Relaxed structures from a DFT study of these cases:
- the reaction Al* + F* + HCOOH(g) → Al(HCOO)* + HF(g) at a top Al atom (originally bonded to 4 F and 2 O) on amorphous AlOF
- the reaction Al(HCOO)* + 2 F* → Al vacancy + AlF2(HCOO)(g) at a top Al atom (originally bonded to 4 F and 2 O) on amorphous AlOF
- the reaction Al* + 3 F* → Al vacancy + AlF3(g) at a top Al atom (originally bonded to 4 F and 2 O) on amorphous AlOF
- the reaction Al* + 3 F* + HCOOH(g) → Al vacancy + AlF2(HCOO)(g) + HF(g) at a top Al atom (originally bonded to 4 F and 2 O) on amorphous AlOF
- the vacancy left by removing a top Al atom (originally bonded to 4 F and 2 O) and 3 F on amorphous AlOF
- a top Al atom (originally bonded to 4 F and 2 O) carrying 1 HCOO (the surface has 1 F fewer) on amorphous AlOF

They can include metastable forms and reference structures, such as a clean host or a free molecule. Learned potentials proposed many of the starting structures, and made any amorphous part.

A slab (Al36CF35HO38), relaxed in r2SCAN+rVV10 with the first 50 atoms held:
111
Lattice="11.8 0 0 0 11.8 0 0 0 30" pbc="T T F"
F 10.697 7.894 6
F 9.956 0.698 6.312
F 0.081 10.541 6.388
F 7.578 2.884 6.626
F 10.168 3.12 6.922
Al 11.182 9.065 7.038
F 0.736 4.896 7.112
F 4.406 11.67 7.09
F 0.494 1.266 7.216
F 5.581 4.692 7.21
Al 8.903 1.732 7.39
Al 10.992 11.716 7.613
F 3.149 5.864 7.743
O 7.801 0.434 7.751
O 10.007 10.14 7.834
Al 11.315 3.894 7.93
F 7.989 8.231 7.868
F 2.638 10.022 7.952
Al 6.657 3.512 8.078
O 0.449 8.503 8.326
O 5.63 2.116 8.474
Al 1.987 4.706 8.517
Al 3.735 11.307 8.586
O 10.121 1.186 8.706
Al 4.669 5.369 8.722
Al 6.506 0.613 8.793
F 8.25 3.054 8.789
O 0.904 3.211 8.783
F 10.396 4.955 8.819
Al 1.187 1.349 8.881
O 0.516 11.398 8.9
O 2.969 1.115 9.017
O 3.532 3.892 8.958
O 5.281 7.063 9.12
Al 8.951 9.459 9.069
Al 6.886 7.761 9.151
Al 1.305 9.852 9.228
F 1.041 6.029 9.378
O 5.343 11.234 9.398
Al 4.187 2.355 9.492
O 6.14 4.533 9.494
Al 11.675 7.544 9.806
O 9.956 8.141 9.762
O 7.263 9.385 9.835
O 7.86 6.577 10.014
F 2.766 10.49 10.148
Al 9.255 0.782 10.188
F 3.42 5.972 10.242
F 9.342 10.8 10.253
O 7.462 0.971 10.381
F 0.753 1.465 10.582
O 0.716 8.91 10.718
Al 5.914 10.28 10.811
Al 6.992 5.257 10.896
Al 4.432 7.224 10.889
Al 9.283 7.054 11.05
O 4.86 8.91 10.977
O 4.985 2.055 11.06
O 10.999 6.373 11.138
Al 6.721 2.118 11.534
F 2.416 3.482 11.498
O 10.002 1.211 11.655
O 5.577 6.062 11.688
F 11.79 3.482 11.777
O 7.485 3.698 11.767
F 2.727 1.145 11.991
O 4.707 11.142 12
Al 1.179 2.118 12.129
Al 11.655 5.177 12.223
O 3.211 7.774 12.211
O 8.241 5.967 12.294
Al 3.721 9.596 12.265
O 9.21 8.199 12.432
Al 0.586 9.403 12.402
F 6.888 9.84 12.398
Al 4.487 1.052 12.554
O 1.428 5.425 12.936
O 2.1 10.223 12.854
O 10.96 10.295 12.994
Al 10.524 0.396 13.076
O 0.536 0.781 13.12
O 6.32 1.258 13.06
Al 2.832 4.158 13.107
F 10.302 4.783 13.234
F 0.685 7.884 13.237
F 4.102 2.909 13.327
Al 8.311 4.475 13.276
Al 9.277 9.74 13.323
Al 5.432 5.974 13.429
Al 2.364 6.874 13.474
O 8.819 11.444 13.546
F 1.651 2.975 13.721
O 3.77 5.537 13.691
Al 8.186 7.27 13.656
F 4.653 9.303 13.844
O 6.361 7.394 13.897
Al 1.853 11.652 13.892
F 6.542 4.712 13.955
Al 6.417 9.195 14.032
F 3.512 0.484 14.092
O 8.748 2.948 14.068
Al 7.369 0.42 14.201
O 8.17 8.916 14.488
O 10.369 1.536 14.605
F 8.635 5.903 14.677
F 6.385 10.827 14.74
C 9.672 2.53 14.847
F 2.47 7.462 15.024
F 1.359 11.231 15.405
F 7.614 1.155 15.664
H 9.851 3.076 15.779

A slab (Al36CF35HO38), relaxed in r2SCAN+rVV10 with the first 50 atoms held:
111
Lattice="11.8 0 0 0 11.8 0 0 0 30" pbc="T T F"
F 10.697 7.894 6
F 9.956 0.698 6.312
F 0.081 10.541 6.388
F 7.578 2.884 6.626
F 10.168 3.12 6.922
Al 11.182 9.065 7.038
F 0.736 4.896 7.112
F 4.406 11.67 7.09
F 0.494 1.266 7.216
F 5.581 4.692 7.21
Al 8.903 1.732 7.39
Al 10.992 11.716 7.613
F 3.149 5.864 7.743
O 7.801 0.434 7.751
O 10.007 10.14 7.834
Al 11.315 3.894 7.93
F 7.989 8.231 7.868
F 2.638 10.022 7.952
Al 6.657 3.512 8.078
O 0.449 8.503 8.326
O 5.63 2.116 8.474
Al 1.987 4.706 8.517
Al 3.735 11.307 8.586
O 10.121 1.186 8.706
Al 4.669 5.369 8.722
Al 6.506 0.613 8.793
F 8.25 3.054 8.789
O 0.904 3.211 8.783
F 10.396 4.955 8.819
Al 1.187 1.349 8.881
O 0.516 11.398 8.9
O 2.969 1.115 9.017
O 3.532 3.892 8.958
O 5.281 7.063 9.12
Al 8.951 9.459 9.069
Al 6.886 7.761 9.151
Al 1.305 9.852 9.228
F 1.041 6.029 9.378
O 5.343 11.234 9.398
Al 4.187 2.355 9.492
O 6.14 4.533 9.494
Al 11.675 7.544 9.806
O 9.956 8.141 9.762
O 7.263 9.385 9.835
O 7.86 6.577 10.014
F 2.766 10.49 10.148
Al 9.255 0.782 10.188
F 3.42 5.972 10.242
F 9.342 10.8 10.253
O 7.462 0.971 10.381
F 0.833 1.432 10.611
O 0.755 8.882 10.705
Al 5.926 10.299 10.815
Al 6.976 5.274 10.898
Al 4.428 7.244 10.888
O 4.88 8.923 10.995
O 4.947 2.055 11.064
Al 9.28 7.06 11.076
O 10.995 6.384 11.166
Al 6.688 2.138 11.499
F 2.47 3.466 11.517
O 10.111 1.247 11.565
F 0.059 3.506 11.671
O 7.466 3.716 11.686
O 5.6 6.122 11.692
O 4.702 11.166 11.99
F 2.692 1.119 12.131
Al 1.187 2.162 12.146
Al 11.649 5.159 12.223
O 3.209 7.81 12.219
Al 3.743 9.625 12.277
F 6.949 9.961 12.347
O 9.164 8.273 12.381
Al 0.645 9.372 12.379
O 8.293 5.938 12.469
Al 4.525 1.056 12.606
O 2.106 10.263 12.844
O 10.988 10.276 12.839
Al 10.627 0.286 12.858
O 1.43 5.432 12.936
O 6.322 1.312 13.033
Al 2.866 4.179 13.117
F 10.295 4.571 13.149
O 0.481 0.865 13.208
Al 8.308 4.234 13.259
F 0.698 7.89 13.256
Al 9.276 9.827 13.271
F 4.106 2.915 13.367
Al 5.476 6.054 13.44
Al 2.381 6.878 13.477
F 8.515 2.49 13.634
O 9.019 11.598 13.582
F 1.65 3.017 13.727
O 3.797 5.58 13.664
Al 8.228 7.377 13.674
F 6.485 4.712 13.916
O 6.406 7.488 13.925
F 4.698 9.389 13.857
Al 1.89 11.705 13.879
Al 6.468 9.371 14.027
F 3.564 0.469 14.154
Al 7.59 0.776 14.176
O 8.188 9.081 14.441
F 6.525 11.037 14.615
F 2.479 7.463 15.029
O 8.706 4.524 15.073
O 9.166 6.705 15.077
F 1.35 11.252 15.369
C 9.154 5.555 15.606
F 7.651 1.27 15.751
H 9.574 5.472 16.613

A slab (Al36CF35HO38), relaxed in r2SCAN+rVV10 with the first 50 atoms held:
111
Lattice="11.8 0 0 0 11.8 0 0 0 30" pbc="T T F"
F 10.697 7.894 6
F 9.956 0.698 6.312
F 0.081 10.541 6.388
F 7.578 2.884 6.626
F 10.168 3.12 6.922
Al 11.182 9.065 7.038
F 0.736 4.896 7.112
F 4.406 11.67 7.09
F 0.494 1.266 7.216
F 5.581 4.692 7.21
Al 8.903 1.732 7.39
Al 10.992 11.716 7.613
F 3.149 5.864 7.743
O 7.801 0.434 7.751
O 10.007 10.14 7.834
Al 11.315 3.894 7.93
F 7.989 8.231 7.868
F 2.638 10.022 7.952
Al 6.657 3.512 8.078
O 0.449 8.503 8.326
O 5.63 2.116 8.474
Al 1.987 4.706 8.517
Al 3.735 11.307 8.586
O 10.121 1.186 8.706
Al 4.669 5.369 8.722
Al 6.506 0.613 8.793
F 8.25 3.054 8.789
O 0.904 3.211 8.783
F 10.396 4.955 8.819
Al 1.187 1.349 8.881
O 0.516 11.398 8.9
O 2.969 1.115 9.017
O 3.532 3.892 8.958
O 5.281 7.063 9.12
Al 8.951 9.459 9.069
Al 6.886 7.761 9.151
Al 1.305 9.852 9.228
F 1.041 6.029 9.378
O 5.343 11.234 9.398
Al 4.187 2.355 9.492
O 6.14 4.533 9.494
Al 11.675 7.544 9.806
O 9.956 8.141 9.762
O 7.263 9.385 9.835
O 7.86 6.577 10.014
F 2.766 10.49 10.148
Al 9.255 0.782 10.188
F 3.42 5.972 10.242
F 9.342 10.8 10.253
O 7.462 0.971 10.381
F 0.776 1.418 10.598
O 0.742 8.881 10.704
Al 6.992 5.264 10.904
Al 4.46 7.233 10.921
Al 5.991 10.336 10.852
O 4.938 2.059 11.068
Al 9.247 7.105 11.073
O 5.024 8.892 11.137
O 10.945 6.391 11.185
Al 6.682 2.147 11.46
F 2.395 3.425 11.506
O 10.045 1.232 11.617
F 11.789 3.468 11.699
O 7.526 3.693 11.687
O 5.586 6.053 11.725
F 7.357 10.557 12.049
O 4.721 11.152 12.035
F 2.666 1.091 12.114
Al 1.131 2.103 12.145
Al 11.582 5.135 12.213
O 3.221 7.79 12.208
O 8.939 8.327 12.328
Al 3.779 9.598 12.332
Al 0.542 9.391 12.374
O 8.197 5.963 12.468
Al 4.51 1.055 12.61
O 10.81 10.235 12.735
O 2.075 10.219 12.848
Al 10.598 0.212 12.869
O 1.361 5.408 12.921
O 6.344 1.342 13.02
Al 8.794 9.978 13.049
Al 2.766 4.127 13.105
F 10.201 4.563 13.135
O 0.457 0.791 13.199
F 0.675 7.884 13.225
Al 8.276 4.316 13.284
F 4.039 2.87 13.354
Al 2.331 6.864 13.434
Al 5.404 5.814 13.46
Al 8.017 7.443 13.594
F 1.572 2.968 13.725
O 3.709 5.493 13.651
O 9.007 11.685 13.698
F 8.509 2.598 13.875
F 6.43 4.464 13.865
F 4.693 9.364 13.94
Al 1.879 11.657 13.885
F 3.549 0.449 14.147
Al 7.698 1.018 14.103
O 6.287 7.133 14.186
O 7.689 9.183 14.246
Al 6.084 8.79 14.844
O 9.094 6.954 14.984
F 2.493 7.453 14.979
O 8.63 4.775 15.078
F 1.35 11.239 15.387
F 7.183 0.805 15.646
C 9.088 5.831 15.564
F 5.763 8.958 16.435
H 9.514 5.789 16.57

A slab (Al36CF35HO38), relaxed in r2SCAN+rVV10 with the first 50 atoms held:
111
Lattice="11.8 0 0 0 11.8 0 0 0 30" pbc="T T F"
F 10.697 7.894 6
F 9.956 0.698 6.312
F 0.081 10.541 6.388
F 7.578 2.884 6.626
F 10.168 3.12 6.922
Al 11.182 9.065 7.038
F 0.736 4.896 7.112
F 4.406 11.67 7.09
F 0.494 1.266 7.216
F 5.581 4.692 7.21
Al 8.903 1.732 7.39
Al 10.992 11.716 7.613
F 3.149 5.864 7.743
O 7.801 0.434 7.751
O 10.007 10.14 7.834
Al 11.315 3.894 7.93
F 7.989 8.231 7.868
F 2.638 10.022 7.952
Al 6.657 3.512 8.078
O 0.449 8.503 8.326
O 5.63 2.116 8.474
Al 1.987 4.706 8.517
Al 3.735 11.307 8.586
O 10.121 1.186 8.706
Al 4.669 5.369 8.722
Al 6.506 0.613 8.793
F 8.25 3.054 8.789
O 0.904 3.211 8.783
F 10.396 4.955 8.819
Al 1.187 1.349 8.881
O 0.516 11.398 8.9
O 2.969 1.115 9.017
O 3.532 3.892 8.958
O 5.281 7.063 9.12
Al 8.951 9.459 9.069
Al 6.886 7.761 9.151
Al 1.305 9.852 9.228
F 1.041 6.029 9.378
O 5.343 11.234 9.398
Al 4.187 2.355 9.492
O 6.14 4.533 9.494
Al 11.675 7.544 9.806
O 9.956 8.141 9.762
O 7.263 9.385 9.835
O 7.86 6.577 10.014
F 2.766 10.49 10.148
Al 9.255 0.782 10.188
F 3.42 5.972 10.242
F 9.342 10.8 10.253
O 7.462 0.971 10.381
F 0.753 1.435 10.601
O 0.748 8.88 10.703
Al 6.99 5.26 10.912
Al 4.457 7.231 10.915
Al 5.997 10.32 10.861
Al 9.257 7.064 11.046
O 4.96 2.051 11.072
O 5.013 8.889 11.133
O 10.968 6.371 11.161
Al 6.708 2.134 11.515
F 2.39 3.429 11.512
O 10 1.212 11.653
O 5.559 6.032 11.71
F 11.765 3.461 11.764
O 7.507 3.689 11.783
O 4.737 11.143 12.043
F 2.665 1.09 12.082
Al 1.134 2.106 12.154
Al 11.597 5.15 12.23
O 3.232 7.775 12.237
F 7.351 10.398 12.192
O 8.187 5.977 12.289
O 9.062 8.222 12.371
Al 0.584 9.371 12.375
Al 3.815 9.573 12.386
Al 4.485 1.046 12.58
O 10.856 10.217 12.771
Al 10.581 0.201 12.893
O 1.38 5.399 12.931
O 2.093 10.21 12.871
O 6.335 1.29 13.053
Al 2.792 4.134 13.111
Al 8.99 9.819 13.135
O 0.45 0.785 13.201
F 10.202 4.651 13.183
F 0.672 7.865 13.22
F 4.065 2.873 13.345
Al 8.302 4.524 13.302
Al 5.386 5.961 13.457
Al 2.337 6.853 13.465
Al 8.058 7.334 13.618
F 1.609 2.954 13.735
O 3.721 5.506 13.687
O 9.009 11.57 13.741
Al 1.864 11.644 13.901
F 6.491 4.686 13.963
O 6.284 7.342 14.007
F 4.686 9.349 13.961
Al 7.396 0.382 14.109
F 3.524 0.464 14.138
O 8.502 3.048 14.335
O 8.059 8.975 14.433
F 8.611 5.957 14.634
Al 6.269 9.018 14.815
F 6.442 10.921 14.79
F 2.422 7.429 15.018
C 7.996 2.648 15.421
F 1.323 11.256 15.407
O 7.596 1.471 15.572
H 7.912 3.334 16.269
F 5.903 8.822 16.407

A slab (Al36CF35HO38), relaxed in r2SCAN+rVV10 with the first 50 atoms held:
111
Lattice="11.8 0 0 0 11.8 0 0 0 30" pbc="T T F"
F 10.697 7.894 6
F 9.956 0.698 6.312
F 0.081 10.541 6.388
F 7.578 2.884 6.626
F 10.168 3.12 6.922
Al 11.182 9.065 7.038
F 0.736 4.896 7.112
F 4.406 11.67 7.09
F 0.494 1.266 7.216
F 5.581 4.692 7.21
Al 8.903 1.732 7.39
Al 10.992 11.716 7.613
F 3.149 5.864 7.743
O 7.801 0.434 7.751
O 10.007 10.14 7.834
Al 11.315 3.894 7.93
F 7.989 8.231 7.868
F 2.638 10.022 7.952
Al 6.657 3.512 8.078
O 0.449 8.503 8.326
O 5.63 2.116 8.474
Al 1.987 4.706 8.517
Al 3.735 11.307 8.586
O 10.121 1.186 8.706
Al 4.669 5.369 8.722
Al 6.506 0.613 8.793
F 8.25 3.054 8.789
O 0.904 3.211 8.783
F 10.396 4.955 8.819
Al 1.187 1.349 8.881
O 0.516 11.398 8.9
O 2.969 1.115 9.017
O 3.532 3.892 8.958
O 5.281 7.063 9.12
Al 8.951 9.459 9.069
Al 6.886 7.761 9.151
Al 1.305 9.852 9.228
F 1.041 6.029 9.378
O 5.343 11.234 9.398
Al 4.187 2.355 9.492
O 6.14 4.533 9.494
Al 11.675 7.544 9.806
O 9.956 8.141 9.762
O 7.263 9.385 9.835
O 7.86 6.577 10.014
F 2.766 10.49 10.148
Al 9.255 0.782 10.188
F 3.42 5.972 10.242
F 9.342 10.8 10.253
O 7.462 0.971 10.381
F 0.722 1.45 10.574
O 0.736 8.895 10.722
Al 5.921 10.288 10.796
Al 7.001 5.253 10.904
Al 4.459 7.201 10.931
O 4.974 2.053 11.053
O 10.994 6.365 11.143
Al 9.279 7.052 11.054
O 4.982 8.865 11.116
Al 6.709 2.142 11.5
F 2.414 3.443 11.491
O 9.969 1.148 11.693
O 5.577 6.016 11.72
F 11.789 3.447 11.773
O 7.509 3.684 11.753
F 2.721 1.11 11.95
Al 1.176 2.073 12.123
O 4.718 11.121 12.053
Al 11.647 5.147 12.209
F 7.134 10.433 12.164
O 8.222 5.947 12.288
O 3.26 7.736 12.269
O 9.173 8.181 12.448
Al 0.659 9.353 12.418
Al 3.842 9.531 12.431
Al 4.454 1.051 12.542
O 1.423 5.378 12.929
O 2.165 10.16 12.92
O 6.331 1.24 13.011
Al 10.55 0.336 13.1
O 0.552 0.719 13.106
Al 2.817 4.11 13.103
O 11.028 10.209 13.052
F 10.281 4.722 13.199
F 0.715 7.82 13.224
F 4.097 2.852 13.315
Al 8.313 4.452 13.292
Al 9.366 9.629 13.445
Al 5.425 5.9 13.469
Al 2.373 6.815 13.495
Al 7.232 11.639 13.462
Al 8.12 7.242 13.645
F 1.645 2.92 13.714
O 3.758 5.466 13.709
O 8.93 11.351 13.656
F 6.532 4.612 13.943
Al 1.855 11.601 13.922
O 6.347 7.272 14.026
F 4.759 9.256 13.968
F 3.489 0.487 14.091
O 8.715 2.923 14.14
O 8.17 8.838 14.548
O 10.396 1.536 14.589
F 8.633 5.847 14.645
F 6.469 10.792 14.748
C 9.709 2.535 14.84
Al 6.335 8.903 14.876
F 2.447 7.39 15.048
F 1.33 11.234 15.437
H 9.96 3.113 15.737
F 5.939 8.737 16.459
